Relaxed surfaces of Li4SbNaTe2Cs2 (P4/nmm)

Miller indices refer to the conventional cell with roughly a = 4.8 Å, c = 22.9 Å. A slab's termination, or an adsorbate's site, needn't be the most stable one. Unless it was free, the lattice is the bulk crystal's, which may come from another functional.

A (001) slab (4 Cs, 8 Li, 2 Na, 2 Sb and 4 Te atoms), relaxed in r2SCAN+rVV10 with the first 11 atoms held:
20
Lattice="4.7773 0 0 0 4.7773 0 0 0 36.7721" pbc="T T F"
Cs 3.583 3.583 13.925
Cs 1.194 1.194 16.4
Te 3.583 3.583 17.792
Li 3.583 1.194 19.258
Li 1.194 3.583 19.258
Sb 1.194 1.194 20.852
Na 3.583 3.583 20.941
Li 3.583 1.194 22.491
Li 1.194 3.583 22.491
Na 1.194 1.194 24.041
Sb 3.583 3.583 24.13
Cs 1.194 1.194 7.813
Te 3.583 3.583 9.329
Li 3.583 1.194 10.862
Li 1.194 3.583 10.862
Te 1.194 1.194 12.391
Li 3.583 1.194 25.842
Li 1.194 3.583 25.842
Te 1.194 1.194 27.373
Cs 3.583 3.583 28.868

A (103) slab (12 Cs, 24 Li, 6 Na, 6 Sb and 12 Te atoms), relaxed in r2SCAN+rVV10:
60
Lattice="4.7773 0 0 0 26.9873 0 0 0 28.1465" pbc="T T F"
Cs 1.194 4.734 7.735
Cs 1.194 14.187 7.932
Na 1.194 22.522 8.247
Li 1.194 0.724 8.745
Li 1.194 10.191 8.847
Te 3.583 2.218 9.069
Te 3.583 11.606 9.16
Li 1.194 19.674 9.342
Li 3.583 24.038 9.293
Sb 1.194 25.21 9.947
Te 1.194 7.736 10.005
Sb 3.583 21.193 9.971
Te 1.194 17.142 10.292
Li 3.583 26.686 10.441
Li 3.583 8.973 10.593
Li 3.583 18.402 10.929
Li 1.194 22.585 11.092
Cs 3.583 5.351 11.544
Cs 3.583 14.67 11.654
Na 3.583 24.001 12.044
Cs 1.194 2.15 12.088
Cs 1.194 11.44 12.218
Na 1.194 19.848 12.211
Li 1.194 25.455 12.874
Li 1.194 7.765 12.951
Li 3.583 21.293 13.061
Li 1.194 17.093 13.178
Te 3.583 26.737 13.617
Te 3.583 9.02 13.674
Sb 1.194 22.712 14.022
Sb 3.583 18.577 14.124
Te 1.194 5.282 14.472
Te 1.194 14.552 14.53
Li 3.583 24.196 14.968
Li 1.194 19.996 15.085
Li 3.583 6.537 15.195
Li 3.583 15.834 15.272
Cs 3.583 2.862 15.929
Na 3.583 21.441 15.936
Cs 3.583 12.152 16.058
Na 1.194 17.288 16.102
Cs 1.194 26.619 16.493
Cs 1.194 8.951 16.603
Li 3.583 18.704 17.054
Li 1.194 22.887 17.217
Li 1.194 5.329 17.553
Li 1.194 14.603 17.705
Te 3.583 24.147 17.854
Te 3.583 6.566 18.142
Sb 3.583 16.079 18.2
Sb 1.194 20.096 18.176
Li 3.583 21.615 18.804
Li 1.194 17.251 18.853
Te 1.194 2.696 18.986
Te 1.194 12.084 19.078
Li 3.583 4.111 19.299
Li 3.583 13.578 19.402
Na 3.583 18.767 19.899
Cs 3.583 0.115 20.214
Cs 3.583 9.568 20.411

A (001) slab (8 Cs, 16 Li, 4 Na, 4 Sb and 8 Te atoms), relaxed in r2SCAN+rVV10 with the first 23 atoms held:
40
Lattice="4.7773 0 0 0 4.7773 0 0 0 59.6392" pbc="T T F"
Te 3.583 3.583 17.792
Li 3.583 1.194 19.258
Li 1.194 3.583 19.258
Sb 1.194 1.194 20.852
Na 3.583 3.583 20.941
Li 3.583 1.194 22.491
Li 1.194 3.583 22.491
Na 1.194 1.194 24.041
Sb 3.583 3.583 24.13
Li 3.583 1.194 25.724
Li 1.194 3.583 25.724
Te 1.194 1.194 27.19
Cs 3.583 3.583 28.582
Cs 1.194 1.194 31.057
Te 3.583 3.583 32.486
Li 3.583 1.194 33.924
Li 1.194 3.583 33.924
Te 1.194 1.194 35.363
Cs 3.583 3.583 36.792
Cs 1.194 1.194 39.267
Te 3.583 3.583 40.659
Li 3.583 1.194 42.125
Li 1.194 3.583 42.125
Cs 1.194 1.194 7.664
Te 3.583 3.583 9.176
Li 3.583 1.194 10.708
Li 1.194 3.583 10.708
Te 1.194 1.194 12.237
Cs 3.583 3.583 13.761
Cs 1.194 1.194 16.28
Sb 1.194 1.194 43.835
Na 3.583 3.583 43.91
Li 3.583 1.194 45.55
Li 1.194 3.583 45.55
Na 1.194 1.194 47.202
Sb 3.583 3.583 47.265
Li 3.583 1.194 48.973
Li 1.194 3.583 48.973
Te 1.194 1.194 50.51
Cs 3.583 3.583 52.002
